Relaxed structures from a DFT study of the fcc Cu(111) / B20 PdAl(001) junction

They can include metastable forms and reference structures, such as a clean host or a free molecule. Learned potentials proposed many of the starting structures, and made any amorphous part.

The stack (Al32Cu85Pd32), relaxed in r2SCAN under constraints:
149
Lattice="6.7851 0 0 -0.2389 13.9155 0 0 0 32" pbc="T T F"
Cu 2.732 0.56 6.5
Cu 0.323 1.379 6.5
Cu 4.7 2.197 6.5
Cu 2.291 3.016 6.5
Cu 6.667 3.834 6.5
Cu 4.258 4.653 6.5
Cu 1.85 5.472 6.5
Cu 6.226 6.29 6.5
Cu 3.817 7.109 6.5
Cu 1.408 7.927 6.5
Cu 5.785 8.746 6.5
Cu 3.376 9.564 6.5
Cu 0.967 10.383 6.5
Cu 5.343 11.202 6.5
Cu 2.935 12.02 6.5
Cu 0.526 12.839 6.5
Cu 4.902 13.657 6.5
Cu 1.311 0.285 8.562
Cu 5.687 1.103 8.562
Cu 3.278 1.922 8.562
Cu 0.869 2.74 8.562
Cu 5.246 3.559 8.562
Cu 2.837 4.377 8.562
Cu 0.428 5.196 8.562
Cu 4.804 6.014 8.562
Cu 2.395 6.833 8.562
Cu -0.013 7.652 8.562
Cu 4.363 8.47 8.562
Cu 1.954 9.289 8.562
Cu 6.331 10.107 8.562
Cu 3.922 10.926 8.562
Cu 1.513 11.744 8.562
Cu 5.889 12.563 8.562
Cu 3.48 13.381 8.562
Cu 6.668 0.015 10.585
Cu 4.263 0.832 10.604
Cu 1.865 1.658 10.599
Cu 6.244 2.48 10.601
Cu 3.843 3.292 10.601
Cu 1.43 4.11 10.626
Cu 5.803 4.928 10.624
Cu 3.392 5.74 10.634
Cu 0.993 6.551 10.631
Cu 5.353 7.377 10.631
Cu 2.935 8.192 10.629
Cu 0.525 8.995 10.637
Cu 4.908 9.822 10.637
Cu 2.485 10.644 10.603
Cu 0.07 11.461 10.613
Cu 4.461 12.279 10.617
Cu 2.052 13.109 10.603
Cu 0.442 1.376 12.62
Cu 4.845 2.202 12.648
Cu 3.01 11.999 12.647
Cu 0.597 12.849 12.623
Cu 4.994 13.667 12.641
Cu 2.824 0.575 12.654
Cu 2.472 3.031 12.662
Cu 0.03 3.848 12.682
Cu 4.387 4.635 12.693
Cu 2.007 5.45 12.743
Cu 6.385 6.3 12.684
Cu 3.922 7.118 12.688
Cu 1.499 7.893 12.734
Cu 3.461 9.581 12.672
Cu 1.017 10.378 12.652
Cu 5.393 11.189 12.722
Cu 5.894 8.721 12.75
Cu 1.095 2.658 14.608
Cu 4.966 5.999 14.622
Cu 1.984 9.338 14.648
Cu 1.543 11.788 14.638
Cu 3.504 13.346 14.627
Cu 1.408 0.246 14.725
Cu 5.889 1.122 14.693
Cu 3.515 1.912 14.735
Cu 5.462 3.49 14.739
Cu 4.377 8.555 14.725
Cu 5.963 12.642 14.694
Cu 0.572 5.226 14.779
Cu 2.531 6.779 14.818
Cu 6.303 10.132 14.8
Cu 3.907 10.974 14.944
Cu 3.075 4.349 14.96
Cu 0.082 7.694 15.065
Al 2.292 1.306 16.748
Pd 4.73 0.223 16.765
Pd 1.232 3.747 16.814
Al 5.635 4.816 16.75
Pd 4.571 7.164 16.807
Al 2.19 8.212 16.783
Pd 1.152 10.586 16.795
Al 5.527 11.641 16.801
Al 2.832 12.321 17.401
Al 6.402 1.909 17.456
Pd 4.023 2.988 17.486
Al 2.939 5.389 17.503
Al 6.263 8.842 17.493
Pd 0.452 13.399 17.492
Pd 0.557 6.457 17.581
Pd 3.882 9.911 17.584
Pd 3.027 0.492 19.047
Al 1.987 2.95 19.104
Pd 6.352 3.982 19.084
Al 5.311 6.43 19.137
Pd 2.916 7.461 19.113
Al 1.864 9.907 19.14
Pd 6.255 10.932 19.1
Al 5.201 13.389 19.092
Pd 0.332 1.223 19.985
Al 4.692 2.283 19.95
Pd 3.661 4.693 20
Al 1.248 5.762 19.987
Pd 0.211 8.18 20.012
Al 4.584 9.25 19.996
Pd 3.546 11.673 19.991
Al 1.129 12.73 19.957
Pd 4.764 0.192 21.465
Al 2.39 1.214 21.505
Pd 1.314 3.661 21.476
Al 5.721 4.692 21.52
Pd 4.644 7.144 21.491
Al 2.265 8.178 21.53
Pd 1.191 10.634 21.484
Al 5.597 11.662 21.52
Al 6.428 1.857 22.409
Pd 4.022 2.95 22.437
Al 2.976 5.336 22.409
Pd 0.569 6.429 22.437
Al 6.309 8.814 22.409
Pd 3.902 9.907 22.437
Al 2.857 12.293 22.409
Pd 0.45 13.386 22.437
Pd 3.058 0.494 23.872
Al 1.958 2.933 23.914
Pd 6.391 3.972 23.872
Al 5.291 6.412 23.914
Pd 2.939 7.451 23.872
Al 1.838 9.891 23.914
Pd 6.272 10.93 23.872
Al 5.171 13.37 23.914
Al 4.721 2.288 24.846
Al 1.269 5.767 24.846
Al 4.602 9.246 24.846
Al 1.149 12.725 24.846
Pd 0.343 1.195 24.873
Pd 3.676 4.674 24.873
Pd 0.223 8.153 24.873
Pd 3.556 11.632 24.873

The stack (Al32Cu85Pd32), relaxed in r2SCAN under constraints:
149
Lattice="6.7851 0 0 -0.2389 13.9155 0 0 0 32" pbc="T T F"
Cu 2.732 0.56 6.5
Cu 0.323 1.379 6.5
Cu 4.7 2.197 6.5
Cu 2.291 3.016 6.5
Cu 6.667 3.834 6.5
Cu 4.258 4.653 6.5
Cu 1.85 5.472 6.5
Cu 6.226 6.29 6.5
Cu 3.817 7.109 6.5
Cu 1.408 7.927 6.5
Cu 5.785 8.746 6.5
Cu 3.376 9.564 6.5
Cu 0.967 10.383 6.5
Cu 5.343 11.202 6.5
Cu 2.935 12.02 6.5
Cu 0.526 12.839 6.5
Cu 4.902 13.657 6.5
Cu 1.311 0.285 8.562
Cu 5.687 1.103 8.562
Cu 3.278 1.922 8.562
Cu 0.869 2.74 8.562
Cu 5.246 3.559 8.562
Cu 2.837 4.377 8.562
Cu 0.428 5.196 8.562
Cu 4.804 6.014 8.562
Cu 2.395 6.833 8.562
Cu -0.013 7.652 8.562
Cu 4.363 8.47 8.562
Cu 1.954 9.289 8.562
Cu 6.331 10.107 8.562
Cu 3.922 10.926 8.562
Cu 1.513 11.744 8.562
Cu 5.889 12.563 8.562
Cu 3.48 13.381 8.562
Cu 6.687 0.019 10.624
Cu 4.287 0.827 10.622
Cu 1.866 1.651 10.634
Cu 6.235 2.467 10.63
Cu 3.823 3.271 10.639
Cu 1.423 4.092 10.639
Cu 5.783 4.917 10.616
Cu 3.364 5.732 10.619
Cu 0.963 6.543 10.627
Cu 5.342 7.373 10.617
Cu 2.927 8.196 10.589
Cu 0.52 9.013 10.604
Cu 4.913 9.838 10.6
Cu 2.506 10.664 10.593
Cu 0.104 11.481 10.589
Cu 4.48 12.298 10.616
Cu 2.072 13.118 10.614
Cu 3.878 7.124 12.639
Cu 1.467 7.931 12.644
Cu 3.478 9.559 12.613
Cu 1.09 10.395 12.62
Cu 5.502 11.219 12.646
Cu 2.909 0.572 12.679
Cu 0.451 1.392 12.696
Cu 4.809 2.168 12.724
Cu -0.006 3.851 12.681
Cu 4.323 4.654 12.663
Cu 1.909 5.448 12.737
Cu 6.309 6.27 12.693
Cu 5.851 8.754 12.675
Cu 3.073 12.037 12.665
Cu 0.658 12.831 12.666
Cu 5.064 13.646 12.712
Cu 2.421 2.991 12.762
Cu 1.517 0.239 14.621
Cu 5.316 3.592 14.633
Cu 2.095 9.323 14.64
Cu 4.099 10.85 14.598
Cu 4.804 6.077 14.659
Cu 2.419 6.912 14.677
Cu -0.052 7.659 14.704
Cu 6.533 10.138 14.701
Cu 1.711 11.687 14.717
Cu 5.872 1.034 14.798
Cu 0.919 2.823 14.754
Cu 2.864 4.379 14.827
Cu 4.394 8.462 14.787
Cu 3.679 13.381 14.771
Cu 6.134 12.545 14.853
Cu 3.44 1.932 15.049
Cu 0.434 5.265 15.021
Al 2.136 12.941 16.747
Pd 1.311 1.395 16.811
Al 5.719 2.452 16.767
Pd 4.666 4.801 16.801
Al 2.269 5.852 16.806
Pd 1.242 8.299 16.772
Al 5.59 9.37 16.762
Pd 4.534 11.864 16.8
Al 6.35 6.519 17.434
Al 2.91 10.017 17.429
Al 3.009 3.055 17.507
Pd 3.971 7.596 17.534
Pd 0.529 11.097 17.465
Al 6.237 13.511 17.486
Pd 4.096 0.67 17.55
Pd 0.627 4.119 17.596
Al 2.059 0.634 19.126
Pd 6.441 1.665 19.105
Al 5.391 4.11 19.144
Pd 3.001 5.138 19.112
Al 1.944 7.592 19.112
Pd 6.324 8.611 19.063
Al 5.28 11.067 19.092
Pd 2.856 12.096 19.066
Al 1.198 10.406 19.945
Pd 3.74 2.379 20.011
Al 1.328 3.449 19.999
Pd 0.29 5.872 20
Al 4.661 6.935 19.974
Pd 3.622 9.349 19.987
Pd 0.168 12.813 19.991
Al 4.536 13.879 19.973
Pd 1.39 1.344 21.487
Al 5.797 2.378 21.528
Pd 4.722 4.834 21.489
Al 2.341 5.865 21.526
Pd 1.269 8.315 21.472
Al 5.678 9.339 21.509
Pd 4.605 11.782 21.47
Al 2.228 12.81 21.513
Pd 4.099 0.632 22.437
Al 3.054 3.018 22.41
Pd 0.647 4.111 22.437
Al 6.387 6.497 22.41
Pd 3.98 7.59 22.437
Al 2.934 9.976 22.41
Pd 0.528 11.069 22.437
Al 6.267 13.454 22.41
Al 2.036 0.615 23.915
Pd 6.469 1.655 23.873
Al 5.368 4.094 23.915
Pd 3.017 5.134 23.873
Al 1.916 7.573 23.915
Pd 6.349 8.612 23.873
Al 5.249 11.052 23.915
Pd 2.897 12.091 23.873
Al 1.347 3.449 24.846
Al 4.679 6.928 24.846
Al 1.227 10.407 24.846
Al 4.56 13.886 24.846
Pd 3.753 2.356 24.874
Pd 0.301 5.835 24.874
Pd 3.634 9.314 24.874
Pd 0.182 12.793 24.874

The stack (Al32Cu84Pd32), relaxed in r2SCAN under constraints:
148
Lattice="6.7851 0 0 -0.2389 13.9155 0 0 0 32" pbc="T T F"
Cu 2.732 0.56 6.5
Cu 0.323 1.379 6.5
Cu 4.7 2.197 6.5
Cu 2.291 3.016 6.5
Cu 6.667 3.834 6.5
Cu 4.258 4.653 6.5
Cu 1.85 5.472 6.5
Cu 6.226 6.29 6.5
Cu 3.817 7.109 6.5
Cu 1.408 7.927 6.5
Cu 5.785 8.746 6.5
Cu 3.376 9.564 6.5
Cu 0.967 10.383 6.5
Cu 5.343 11.202 6.5
Cu 2.935 12.02 6.5
Cu 0.526 12.839 6.5
Cu 4.902 13.657 6.5
Cu 1.311 0.285 8.562
Cu 5.687 1.103 8.562
Cu 3.278 1.922 8.562
Cu 0.869 2.74 8.562
Cu 5.246 3.559 8.562
Cu 2.837 4.377 8.562
Cu 0.428 5.196 8.562
Cu 4.804 6.014 8.562
Cu 2.395 6.833 8.562
Cu -0.013 7.652 8.562
Cu 4.363 8.47 8.562
Cu 1.954 9.289 8.562
Cu 6.331 10.107 8.562
Cu 3.922 10.926 8.562
Cu 1.513 11.744 8.562
Cu 5.889 12.563 8.562
Cu 3.48 13.381 8.562
Cu 6.673 0.004 10.616
Cu 4.257 0.833 10.632
Cu 1.839 1.64 10.626
Cu 6.209 2.462 10.618
Cu 3.801 3.294 10.619
Cu 1.379 4.091 10.601
Cu 5.754 4.939 10.633
Cu 3.352 5.753 10.613
Cu 0.944 6.556 10.605
Cu 5.354 7.383 10.612
Cu 2.945 8.209 10.598
Cu 0.55 9.024 10.609
Cu 4.945 9.839 10.595
Cu 2.524 10.658 10.607
Cu 0.112 11.475 10.624
Cu 4.479 12.289 10.634
Cu 2.072 13.102 10.625
Cu 1.869 5.442 12.634
Cu 3.955 7.152 12.632
Cu 1.522 7.893 12.633
Cu 3.6 9.583 12.632
Cu 2.797 0.554 12.695
Cu 0.375 1.353 12.685
Cu 4.751 2.231 12.694
Cu 2.328 3.011 12.669
Cu 6.663 3.865 12.655
Cu 4.267 4.716 12.701
Cu 5.951 8.726 12.673
Cu 1.145 10.386 12.664
Cu 5.484 11.188 12.686
Cu 3.074 11.986 12.714
Cu 0.672 12.842 12.691
Cu 4.999 13.675 12.687
Cu 6.283 6.314 12.769
Cu 2.282 9.189 14.545
Cu 0.714 2.772 14.631
Cu 2.667 6.671 14.563
Cu 6.025 12.549 14.645
Cu 3.274 1.949 14.725
Cu 5.114 3.694 14.744
Cu 2.793 4.345 14.742
Cu 6.564 10.001 14.663
Cu 3.512 13.356 14.688
Cu 5.65 1.185 14.81
Cu 0.458 5.237 14.773
Cu 4.626 8.385 14.781
Cu 1.631 11.762 14.822
Cu 1.284 0.333 14.907
Cu 0.354 7.646 14.91
Cu 4.117 10.892 14.979
Pd 5.229 6.401 16.375
Al 6.386 4.023 16.721
Al 2.761 7.698 16.652
Pd 1.632 10.022 16.748
Al 6.074 11.116 16.724
Al 2.953 0.593 16.753
Pd 1.971 3.009 16.772
Pd 5.06 13.464 16.775
Al 3.642 4.734 17.337
Al 0.247 1.24 17.366
Pd 1.213 5.827 17.404
Al -0.014 8.167 17.405
Al 3.368 11.685 17.416
Pd 4.67 2.321 17.479
Pd 4.459 9.3 17.458
Pd 1.022 12.778 17.502
Al 5.925 5.786 18.928
Pd 3.55 6.81 18.914
Pd 0.219 3.311 19.025
Al 2.442 9.26 19.038
Pd 0.029 10.283 19.025
Al 2.626 2.284 19.08
Al 5.792 12.732 19.084
Pd 3.397 13.749 19.056
Pd 0.939 0.57 19.933
Al 5.321 1.639 19.905
Pd 4.293 4.072 19.893
Al 1.873 5.129 19.858
Pd 0.809 7.517 19.889
Al 5.169 8.592 19.895
Pd 4.131 11 19.934
Al 1.718 12.061 19.91
Pd 1.922 3.03 21.398
Al 6.329 4.058 21.432
Pd 5.252 6.488 21.365
Al 2.877 7.512 21.411
Pd 1.792 9.961 21.402
Al 6.198 11.001 21.448
Pd 5.127 13.457 21.418
Al 2.987 0.572 21.456
Al 0.247 1.207 22.326
Al 3.58 4.686 22.326
Al 0.128 8.165 22.326
Al 3.46 11.644 22.326
Pd 4.625 2.3 22.354
Pd 1.173 5.779 22.354
Pd 4.506 9.258 22.354
Pd 1.054 12.737 22.354
Al 2.561 2.283 23.831
Pd 0.21 3.323 23.789
Al 5.894 5.762 23.831
Pd 3.542 6.802 23.789
Al 2.442 9.241 23.831
Pd 0.09 10.28 23.789
Al 5.775 12.72 23.831
Pd 3.423 13.759 23.789
Pd 0.946 0.545 24.79
Al 5.325 1.638 24.763
Pd 4.279 4.024 24.79
Al 1.873 5.117 24.763
Pd 0.827 7.503 24.79
Al 5.205 8.596 24.763
Pd 4.16 10.982 24.79
Al 1.753 12.075 24.763

The stack (Al32Cu83Pd32), relaxed in r2SCAN under constraints:
147
Lattice="6.7851 0 0 -0.2389 13.9155 0 0 0 32" pbc="T T F"
Cu 2.732 0.56 6.5
Cu 0.323 1.379 6.5
Cu 4.7 2.197 6.5
Cu 2.291 3.016 6.5
Cu 6.667 3.834 6.5
Cu 4.258 4.653 6.5
Cu 1.85 5.472 6.5
Cu 6.226 6.29 6.5
Cu 3.817 7.109 6.5
Cu 1.408 7.927 6.5
Cu 5.785 8.746 6.5
Cu 3.376 9.564 6.5
Cu 0.967 10.383 6.5
Cu 5.343 11.202 6.5
Cu 2.935 12.02 6.5
Cu 0.526 12.839 6.5
Cu 4.902 13.657 6.5
Cu 1.311 0.285 8.562
Cu 5.687 1.103 8.562
Cu 3.278 1.922 8.562
Cu 0.869 2.74 8.562
Cu 5.246 3.559 8.562
Cu 2.837 4.377 8.562
Cu 0.428 5.196 8.562
Cu 4.804 6.014 8.562
Cu 2.395 6.833 8.562
Cu -0.013 7.652 8.562
Cu 4.363 8.47 8.562
Cu 1.954 9.289 8.562
Cu 6.331 10.107 8.562
Cu 3.922 10.926 8.562
Cu 1.513 11.744 8.562
Cu 5.889 12.563 8.562
Cu 3.48 13.381 8.562
Cu 6.652 0.018 10.609
Cu 4.261 0.846 10.593
Cu 1.848 1.694 10.598
Cu 6.236 2.467 10.589
Cu 5.815 4.908 10.607
Cu 3.409 5.725 10.641
Cu 1.027 6.553 10.62
Cu 5.369 7.376 10.616
Cu 2.951 8.188 10.622
Cu 0.536 9.002 10.614
Cu 4.897 9.831 10.606
Cu 2.475 10.65 10.617
Cu 0.058 11.463 10.616
Cu 4.433 12.294 10.593
Cu 2.016 13.104 10.572
Cu 3.822 3.285 10.697
Cu 1.471 4.123 10.652
Cu 2.761 0.548 12.532
Cu 0.124 3.752 12.61
Cu 6.434 6.263 12.601
Cu 0.475 1.372 12.664
Cu 4.909 2.204 12.696
Cu 4.467 4.655 12.741
Cu 3.953 7.073 12.664
Cu 1.506 7.951 12.724
Cu 5.874 8.799 12.686
Cu 3.447 9.578 12.657
Cu 0.99 10.388 12.681
Cu 5.333 11.237 12.667
Cu 2.951 12.069 12.668
Cu 0.546 12.855 12.654
Cu 4.915 13.657 12.653
Cu 2.033 5.438 12.849
Cu 2.498 2.966 13.068
Cu 3.839 1.002 14.524
Cu 6.399 0.25 14.647
Cu 6.304 4.819 14.601
Cu 5.56 7.326 14.554
Cu 2.442 10.727 14.613
Cu -0.107 11.596 14.65
Cu 3.07 8.152 14.67
Cu 4.831 9.998 14.787
Cu 1.726 13.453 14.761
Cu 0.546 2.539 14.894
Cu 4.42 3.337 14.855
Cu 3.696 5.707 14.944
Cu 1.15 6.699 14.854
Cu 4.168 12.499 14.88
Cu 0.509 9.138 14.953
Al 2.649 2.361 16.375
Pd 1.553 4.7 16.384
Pd 5.123 1.38 16.588
Al 5.863 5.93 16.638
Pd 4.811 8.295 16.7
Al 2.45 9.375 16.677
Pd 1.452 11.762 16.686
Al 5.876 12.829 16.672
Al 3.154 13.513 17.221
Al 3.114 6.484 17.334
Al 6.523 10.004 17.339
Pd 1.016 0.657 17.355
Al 6.72 3.068 17.358
Pd 4.265 4.114 17.39
Pd 0.792 7.592 17.425
Pd 4.17 11.092 17.415
Al 5.737 0.627 18.945
Pd 3.325 1.651 18.853
Al 2.238 4.084 18.877
Pd 6.655 5.125 18.909
Al 5.573 7.565 18.999
Pd 3.174 8.593 18.969
Al 2.151 11.049 19.003
Pd 6.539 12.074 18.969
Pd 0.624 2.373 19.835
Al 4.974 3.431 19.802
Pd 3.926 5.827 19.835
Al 1.517 6.907 19.84
Al 4.856 10.391 19.834
Pd 3.833 12.825 19.828
Al 1.433 13.887 19.796
Pd 0.481 9.322 19.859
Pd 5.043 1.34 21.308
Al 2.678 2.362 21.337
Pd 1.591 4.801 21.309
Pd 4.918 8.288 21.337
Pd 1.472 11.787 21.332
Al 5.995 5.835 21.359
Al 2.539 9.327 21.377
Al 5.875 12.812 21.367
Pd 0.967 0.619 22.279
Al 6.707 3.005 22.251
Pd 4.3 4.098 22.279
Al 3.254 6.484 22.251
Pd 0.848 7.577 22.279
Al 6.587 9.962 22.251
Pd 4.18 11.056 22.279
Al 3.135 13.441 22.251
Pd 3.336 1.642 23.714
Pd 6.669 5.12 23.714
Pd 3.217 8.599 23.714
Pd 6.55 12.078 23.714
Al 5.688 0.602 23.756
Al 2.236 4.081 23.756
Al 5.569 7.56 23.756
Al 2.116 11.039 23.756
Pd 0.621 2.343 24.715
Al 4.999 3.436 24.688
Pd 3.954 5.822 24.715
Al 1.547 6.915 24.688
Pd 0.502 9.301 24.715
Al 4.88 10.394 24.688
Pd 3.834 12.78 24.715
Al 1.428 13.873 24.688

The stack (Al32Cu82Pd32), relaxed in r2SCAN under constraints:
146
Lattice="6.7851 0 0 -0.2389 13.9155 0 0 0 32" pbc="T T F"
Cu 2.732 0.56 6.5
Cu 0.323 1.379 6.5
Cu 4.7 2.197 6.5
Cu 2.291 3.016 6.5
Cu 6.667 3.834 6.5
Cu 4.258 4.653 6.5
Cu 1.85 5.472 6.5
Cu 6.226 6.29 6.5
Cu 3.817 7.109 6.5
Cu 1.408 7.927 6.5
Cu 5.785 8.746 6.5
Cu 3.376 9.564 6.5
Cu 0.967 10.383 6.5
Cu 5.343 11.202 6.5
Cu 2.935 12.02 6.5
Cu 0.526 12.839 6.5
Cu 4.902 13.657 6.5
Cu 1.311 0.285 8.562
Cu 5.687 1.103 8.562
Cu 3.278 1.922 8.562
Cu 0.869 2.74 8.562
Cu 5.246 3.559 8.562
Cu 2.837 4.377 8.562
Cu 0.428 5.196 8.562
Cu 4.804 6.014 8.562
Cu 2.395 6.833 8.562
Cu -0.013 7.652 8.562
Cu 4.363 8.47 8.562
Cu 1.954 9.289 8.562
Cu 6.331 10.107 8.562
Cu 3.922 10.926 8.562
Cu 1.513 11.744 8.562
Cu 5.889 12.563 8.562
Cu 3.48 13.381 8.562
Cu 6.675 0.012 10.596
Cu 4.279 0.833 10.592
Cu 1.898 1.649 10.573
Cu 6.258 2.476 10.587
Cu 3.856 3.298 10.606
Cu 1.445 4.118 10.628
Cu 5.82 4.94 10.616
Cu 3.384 5.753 10.617
Cu 0.965 6.576 10.628
Cu 2.928 8.195 10.605
Cu 0.485 9.025 10.633
Cu 4.885 9.804 10.635
Cu 2.474 10.649 10.647
Cu 0.063 11.481 10.603
Cu 4.422 12.269 10.598
Cu 2.042 13.088 10.629
Cu 5.352 7.394 10.659
Cu 2.883 0.497 12.63
Cu 0.547 1.382 12.579
Cu 4.861 2.186 12.637
Cu 2.445 2.98 12.647
Cu 4.415 4.697 12.638
Cu 1.5 8.025 12.648
Cu 5.382 11.172 12.61
Cu 4.984 13.589 12.595
Cu 0.024 3.798 12.652
Cu 1.937 5.558 12.713
Cu 6.32 6.347 12.73
Cu 3.921 7.128 12.682
Cu 3.416 9.533 12.692
Cu 0.974 10.434 12.664
Cu 0.582 12.838 12.704
Cu 2.976 11.985 12.826
Cu 5.816 8.805 13.309
Cu 6.017 0.921 14.457
Cu 2.967 4.343 14.537
Cu 1.57 0.138 14.692
Cu 3.544 1.614 14.674
Cu 5.272 3.555 14.708
Cu 0.405 4.996 14.68
Cu 0.625 7.408 14.743
Cu 4.183 10.652 14.664
Cu 6.459 11.679 14.743
Cu 4.775 6.154 14.817
Cu 3.076 8.047 14.81
Cu 1.08 2.619 14.861
Cu 1.189 9.743 14.919
Cu 4.055 13.105 14.869
Pd 5.434 8.788 16.146
Pd 1.925 12.17 16.291
Al 6.272 13.423 16.449
Pd 2.087 5.504 16.532
Pd 5.437 1.903 16.623
Al 3.057 3.017 16.579
Al 6.432 6.398 16.632
Al 2.998 9.852 16.565
Al 3.739 0.081 17.209
Al 0.38 3.637 17.2
Al 3.802 7.129 17.217
Al 0.218 10.519 17.189
Pd 4.665 11.605 17.238
Pd 1.421 1.186 17.276
Pd 4.775 4.68 17.335
Pd 1.338 8.151 17.319
Al 6.085 8.179 18.8
Pd 3.734 9.167 18.828
Al 2.623 11.628 18.778
Pd 0.248 12.643 18.76
Al 6.204 1.158 18.878
Pd 3.786 2.202 18.859
Al 2.748 4.679 18.871
Pd 0.371 5.675 18.879
Al 2.135 0.507 19.713
Pd 1.104 2.925 19.733
Al 5.475 3.984 19.728
Pd 4.458 6.428 19.73
Al 2.037 7.486 19.72
Pd 0.998 9.904 19.705
Al 5.371 10.973 19.7
Pd 4.311 13.353 19.716
Pd 5.545 1.889 21.224
Pd 2.096 5.383 21.228
Pd 5.43 8.862 21.207
Pd 1.971 12.323 21.195
Al 6.38 13.353 21.239
Al 3.159 2.928 21.265
Al 6.496 6.418 21.269
Al 3.046 9.892 21.252
Al 3.877 0.086 22.143
Al 0.425 3.565 22.143
Al 3.758 7.044 22.143
Al 0.305 10.523 22.143
Pd 1.47 1.18 22.17
Pd 4.803 4.658 22.17
Pd 1.351 8.137 22.17
Pd 4.684 11.616 22.17
Al 6.191 1.163 23.647
Pd 3.84 2.202 23.606
Al 2.739 4.642 23.647
Pd 0.387 5.681 23.606
Al 6.072 8.121 23.647
Pd 3.72 9.16 23.606
Al 2.62 11.599 23.647
Pd 0.268 12.639 23.606
Al 2.17 0.518 24.579
Pd 1.124 2.904 24.606
Al 5.503 3.997 24.579
Pd 4.457 6.383 24.606
Al 2.05 7.476 24.579
Pd 1.005 9.861 24.606
Al 5.383 10.954 24.579
Pd 4.338 13.34 24.606

The stack (Al31Cu85Pd31), relaxed in r2SCAN under constraints:
147
Lattice="6.7851 0 0 -0.2389 13.9155 0 0 0 32" pbc="T T F"
Cu 2.732 0.56 6.5
Cu 0.323 1.379 6.5
Cu 4.7 2.197 6.5
Cu 2.291 3.016 6.5
Cu 6.667 3.834 6.5
Cu 4.258 4.653 6.5
Cu 1.85 5.472 6.5
Cu 6.226 6.29 6.5
Cu 3.817 7.109 6.5
Cu 1.408 7.927 6.5
Cu 5.785 8.746 6.5
Cu 3.376 9.564 6.5
Cu 0.967 10.383 6.5
Cu 5.343 11.202 6.5
Cu 2.935 12.02 6.5
Cu 0.526 12.839 6.5
Cu 4.902 13.657 6.5
Cu 1.311 0.285 8.562
Cu 5.687 1.103 8.562
Cu 3.278 1.922 8.562
Cu 0.869 2.74 8.562
Cu 5.246 3.559 8.562
Cu 2.837 4.377 8.562
Cu 0.428 5.196 8.562
Cu 4.804 6.014 8.562
Cu 2.395 6.833 8.562
Cu -0.013 7.652 8.562
Cu 4.363 8.47 8.562
Cu 1.954 9.289 8.562
Cu 6.331 10.107 8.562
Cu 3.922 10.926 8.562
Cu 1.513 11.744 8.562
Cu 5.889 12.563 8.562
Cu 3.48 13.381 8.562
Cu 4.25 0.815 10.639
Cu 6.225 2.445 10.644
Cu 3.804 3.262 10.622
Cu 1.404 4.095 10.623
Cu 5.776 4.897 10.598
Cu 3.365 5.731 10.593
Cu 0.968 6.566 10.591
Cu 5.355 7.384 10.583
Cu 2.945 8.204 10.569
Cu 0.541 9.041 10.598
Cu 4.922 9.849 10.587
Cu 2.513 10.671 10.606
Cu 0.112 11.495 10.625
Cu 4.465 12.293 10.621
Cu 6.678 0.011 10.674
Cu 1.833 1.639 10.655
Cu 2.053 13.115 10.662
Cu 4.297 4.64 12.63
Cu 6.302 6.255 12.597
Cu 3.916 7.118 12.584
Cu 1.527 7.968 12.608
Cu 5.91 8.77 12.624
Cu 3.511 9.561 12.601
Cu 5.511 11.22 12.646
Cu 4.769 2.157 12.697
Cu 2.351 2.995 12.719
Cu -0.02 3.811 12.687
Cu 1.9 5.49 12.66
Cu 1.132 10.429 12.681
Cu 3.045 12.032 12.723
Cu 5.01 13.63 12.711
Cu 2.808 0.573 12.755
Cu 0.419 1.372 12.813
Cu 0.661 12.851 12.826
Cu 5.265 3.606 14.615
Cu 4.857 6.046 14.607
Cu 2.52 6.917 14.639
Cu 0.069 7.573 14.554
Cu 4.115 10.851 14.595
Cu 2.732 4.389 14.702
Cu 4.51 8.424 14.661
Cu 2.174 9.325 14.693
Cu 6.567 10.11 14.697
Cu 3.537 13.436 14.746
Cu 5.737 1.034 14.804
Cu 0.394 5.189 14.79
Cu 3.306 1.977 14.876
Cu 6.045 12.529 14.854
Cu 0.828 2.731 15.001
Cu 1.725 11.742 15.018
Cu 1.399 0.292 15.052
Al 5.191 2.476 16.7
Pd 4.209 4.864 16.711
Al 1.815 5.952 16.674
Pd 0.816 8.514 16.698
Al 5.215 9.601 16.663
Pd 4.201 12.03 16.753
Al 2.392 2.996 17.126
Al 6.062 13.744 17.084
Pd 3.533 0.69 17.239
Al 5.911 6.647 17.154
Al 2.527 10.221 17.218
Pd 3.552 7.732 17.282
Pd 0.17 11.323 17.272
Pd 0.154 4.18 17.373
Al 1.647 0.656 18.852
Pd 6.085 1.699 18.857
Pd 2.536 5.165 18.914
Al 1.517 7.642 18.928
Pd 5.868 8.664 18.903
Pd 2.432 12.195 18.887
Al 4.962 4.153 18.976
Al 4.883 11.139 18.951
Al 4.344 0.035 19.683
Pd 3.294 2.421 19.741
Al 4.204 6.977 19.735
Al 0.775 10.486 19.711
Pd 6.516 12.917 19.745
Al 0.893 3.498 19.774
Pd 6.625 5.929 19.782
Pd 3.184 9.414 19.762
Pd 0.952 1.402 21.259
Al 5.343 2.425 21.298
Pd 4.268 4.892 21.276
Al 1.886 5.929 21.308
Pd 0.822 8.384 21.253
Al 5.225 9.406 21.305
Pd 4.162 11.867 21.261
Al 1.776 12.878 21.291
Pd 3.65 0.695 22.211
Al 2.605 3.081 22.184
Pd 0.198 4.174 22.211
Al 5.938 6.56 22.184
Pd 3.531 7.653 22.211
Al 2.485 10.039 22.184
Pd 0.079 11.132 22.211
Al 5.818 13.518 22.184
Pd 6.02 1.718 23.647
Pd 2.568 5.197 23.647
Pd 5.9 8.676 23.647
Pd 2.448 12.154 23.647
Al 1.587 0.678 23.689
Al 4.919 4.157 23.689
Al 1.467 7.636 23.689
Al 4.8 11.115 23.689
Al 4.35 0.034 24.62
Pd 3.304 2.419 24.648
Al 0.898 3.512 24.62
Pd 6.637 5.898 24.648
Al 4.23 6.991 24.62
Pd 3.185 9.377 24.648
Al 0.778 10.47 24.62
Pd 6.518 12.856 24.648
